Relaxed crystal structures

InSe (P63/mmc), relaxed in rev-vdW-DF2:
{"group": "P6_3/mmc", "cell": {"a": 4.063, "c": 16.573}, "sites": [["In", "4e", 0, 0, 0.1653], ["Se", "4f", "1/3", "2/3", 0.088]]}

AlS (P63/mmc), relaxed in rev-vdW-DF2:
{"group": "P6_3/mmc", "cell": {"a": 3.572, "c": 15.78}, "sites": [["Al", "4e", 0, 0, 0.1679], ["S", "4f", "1/3", "2/3", 0.1002]]}

InS (P63/mmc), relaxed in rev-vdW-DF2:
{"group": "P6_3/mmc", "cell": {"a": 3.897, "c": 16.101}, "sites": [["In", "4e", 0, 0, 0.1629], ["S", "4f", "1/3", "2/3", 0.0892]]}

AlSe (P63/mmc), relaxed in rev-vdW-DF2:
{"group": "P6_3/mmc", "cell": {"a": 3.763, "c": 16.334}, "sites": [["Al", "4e", 0, 0, 0.171], ["Se", "4f", "1/3", "2/3", 0.0994]]}

BS (P63/mmc), relaxed in rev-vdW-DF2:
{"group": "P6_3/mmc", "cell": {"a": 3.041, "c": 13.743}, "sites": [["B", "4e", 0, 0, 0.1874], ["S", "4f", "1/3", "2/3", 0.1253]]}
